Relaxed structures: P-3m1 CaO2H2(0001) on P-3m1 La2O3(0001)

4 cells of CaO2H2(0001) on 3 of La2O3(0001), with [2-1-10] along [1-100]; the film is strained by −4.9% and −4.9% in the plane and +3.0% along its normal. The learned potential PET-MAD placed the film on the substrate, for up to three pairs of terminations. DFT then relaxed up to 6 Å on each side of the interface, with the rest of the substrate held and the rest of the film rigid, and the same atoms of each slab alone.

The interface (16 Ca, 32 H, 18 La and 59 O atoms), relaxed in r2SCAN+rVV10:
125
Lattice="0 6.7967 0 -5.8861 -3.3984 0 0 0 50.4" pbc="T T F"
O -3.925 2.262 6.839
O -0.001 2.262 6.839
O -1.963 5.66 6.839
La -1.965 1.127 7.467
La -3.927 4.525 7.467
La -0.003 4.525 7.467
O -5.883 -3.392 9.002
O -3.922 0.007 9.002
O -1.959 3.405 9.002
La -1.965 -1.135 10.496
La -3.927 2.263 10.496
La -0.003 2.263 10.496
O -3.922 -2.265 11.169
O -5.884 1.134 11.169
O -1.96 1.134 11.169
O -1.962 -1.133 12.935
O -3.924 2.266 12.935
O 0 2.266 12.935
La -3.924 -2.266 13.594
La -1.962 1.133 13.594
La 0 4.531 13.594
O -3.924 0 15.084
O 0 0 15.084
O -1.962 3.398 15.084
La -1.962 -1.133 16.575
La -3.924 2.266 16.575
La 0 2.266 16.575
O -3.924 -2.266 17.233
O -1.962 1.133 17.233
O 0 4.531 17.233
O -3.924 2.255 18.999
O -0.025 2.275 19.026
O -1.937 5.677 19.034
La -3.925 -2.264 19.672
La -5.865 1.134 19.682
La -1.982 1.142 19.683
O -3.932 -0.05 21.115
O -5.797 3.442 21.185
O -2.041 3.441 21.175
La -5.88 -1.134 22.627
La -1.961 -1.131 22.597
La -3.927 2.306 22.752
O -5.869 1.123 23.131
O -1.982 1.123 23.12
O -3.914 -2.138 23.345
H -3.901 -0.781 24.726
H -1.438 1.309 24.703
H -0.62 4.687 24.663
H -3.903 3.829 24.765
O -3.956 3.099 25.432
O -3.965 -0.253 25.537
O -0.932 1.527 25.519
O -1.133 4.94 25.466
Ca -4.963 1.464 26.654
Ca -2.006 3.187 26.709
Ca -4.961 -1.946 26.804
Ca -1.995 -0.206 26.75
O -3.021 1.516 27.918
O -0.034 3.175 27.934
O -2.978 4.883 27.949
O -0.053 6.513 27.968
H -3.084 1.268 28.848
H -5.708 3.24 28.896
H -0.181 3.365 28.868
H -2.885 4.818 28.905
H -4.108 -0.366 29.449
H -1.043 1.534 29.427
H -3.784 3.052 29.451
H -0.947 5.149 29.461
O -3.964 -0.206 30.388
O -1.02 1.493 30.388
O -3.964 3.192 30.388
O -1.02 4.891 30.388
Ca -4.944 -1.905 31.608
Ca -2 -0.206 31.608
Ca -4.944 1.493 31.608
Ca -2 3.192 31.608
O -2.982 1.491 32.827
O -0.039 3.191 32.827
O -2.982 4.89 32.827
O -0.039 6.589 32.827
H -2.979 1.492 33.793
H -0.036 3.192 33.793
H -2.979 4.891 33.793
H -0.036 6.59 33.793
H -3.961 -0.204 34.292
H -1.018 1.495 34.292
H -3.961 3.194 34.292
H -1.018 4.893 34.292
O -3.964 -0.206 35.259
O -1.02 1.493 35.259
O -3.964 3.192 35.259
O -1.02 4.891 35.259
Ca -4.944 -1.905 36.478
Ca -2 -0.206 36.478
Ca -4.944 1.493 36.478
Ca -2 3.192 36.478
O -2.982 1.491 37.697
O -0.039 3.191 37.697
O -2.982 4.89 37.697
O -0.039 6.589 37.697
H -2.98 1.496 38.659
H -0.037 3.195 38.659
H -2.98 4.894 38.659
H -0.037 6.593 38.659
H -3.963 -0.204 39.212
H -1.02 1.495 39.212
H -3.963 3.194 39.212
H -1.02 4.893 39.212
O -3.964 -0.206 40.173
O -1.021 1.493 40.173
O -3.964 3.192 40.173
O -1.021 4.891 40.173
Ca -4.944 -1.905 41.393
Ca -2.001 -0.206 41.393
Ca -4.944 1.493 41.393
Ca -2.001 3.192 41.393
O -2.984 1.491 42.595
O -0.041 3.19 42.595
O -2.984 4.89 42.595
O -0.041 6.589 42.595
H -2.966 1.499 43.551
H -0.023 3.198 43.551
H -2.966 4.897 43.551
H -0.023 6.597 43.551

The strained slab of P-3m1 CaO2H2(0001) alone (16 Ca, 32 H and 32 O atoms), relaxed in r2SCAN+rVV10:
80
Lattice="0 6.7967 0 -5.8861 -3.3984 0 0 0 33.6" pbc="T T F"
H -3.918 -0.213 7.294
H -0.981 1.469 7.296
H -3.916 3.194 7.296
H -0.965 4.856 7.297
O -3.96 -0.192 8.25
O -1.019 1.506 8.252
O -3.959 3.209 8.252
O -1.015 4.902 8.251
Ca -4.939 -1.892 9.456
Ca -1.994 -0.198 9.454
Ca -4.935 1.505 9.456
Ca -1.994 3.202 9.458
O -2.966 1.497 10.671
O -0.034 3.216 10.672
O -2.987 4.898 10.673
O -0.033 6.602 10.666
H -3.063 1.549 11.628
H -0.023 3.1 11.628
H -2.864 4.941 11.627
H -0.028 6.605 11.629
H -3.95 -0.212 12.181
H -1.115 1.458 12.185
H -3.952 3.311 12.187
H -0.914 4.84 12.189
O -3.971 -0.196 13.143
O -1.028 1.503 13.143
O -3.971 3.202 13.143
O -1.028 4.902 13.143
Ca -4.951 -1.895 14.363
Ca -2.008 -0.196 14.363
Ca -4.951 1.503 14.363
Ca -2.008 3.203 14.363
O -2.989 1.502 15.582
O -0.046 3.201 15.582
O -2.989 4.9 15.582
O -0.046 6.599 15.582
H -2.986 1.502 16.549
H -0.043 3.202 16.549
H -2.986 4.901 16.549
H -0.043 6.6 16.549
H -3.969 -0.194 17.048
H -1.026 1.505 17.048
H -3.969 3.204 17.048
H -1.026 4.904 17.048
O -3.971 -0.196 18.014
O -1.028 1.503 18.014
O -3.971 3.202 18.014
O -1.028 4.902 18.014
Ca -4.951 -1.895 19.234
Ca -2.008 -0.196 19.234
Ca -4.951 1.503 19.234
Ca -2.008 3.203 19.234
O -2.989 1.502 20.453
O -0.046 3.201 20.453
O -2.989 4.9 20.453
O -0.046 6.599 20.453
H -2.987 1.506 21.414
H -0.044 3.205 21.414
H -2.987 4.904 21.414
H -0.044 6.603 21.414
H -3.971 -0.194 21.968
H -1.028 1.505 21.968
H -3.971 3.204 21.968
H -1.028 4.903 21.968
O -3.971 -0.196 22.929
O -1.028 1.503 22.929
O -3.971 3.203 22.929
O -1.028 4.902 22.929
Ca -4.951 -1.895 24.148
Ca -2.008 -0.196 24.148
Ca -4.951 1.503 24.148
Ca -2.008 3.202 24.148
O -2.991 1.501 25.351
O -0.048 3.2 25.351
O -2.991 4.9 25.351
O -0.048 6.599 25.351
H -2.973 1.509 26.306
H -0.03 3.208 26.306
H -2.973 4.908 26.306
H -0.03 6.607 26.306
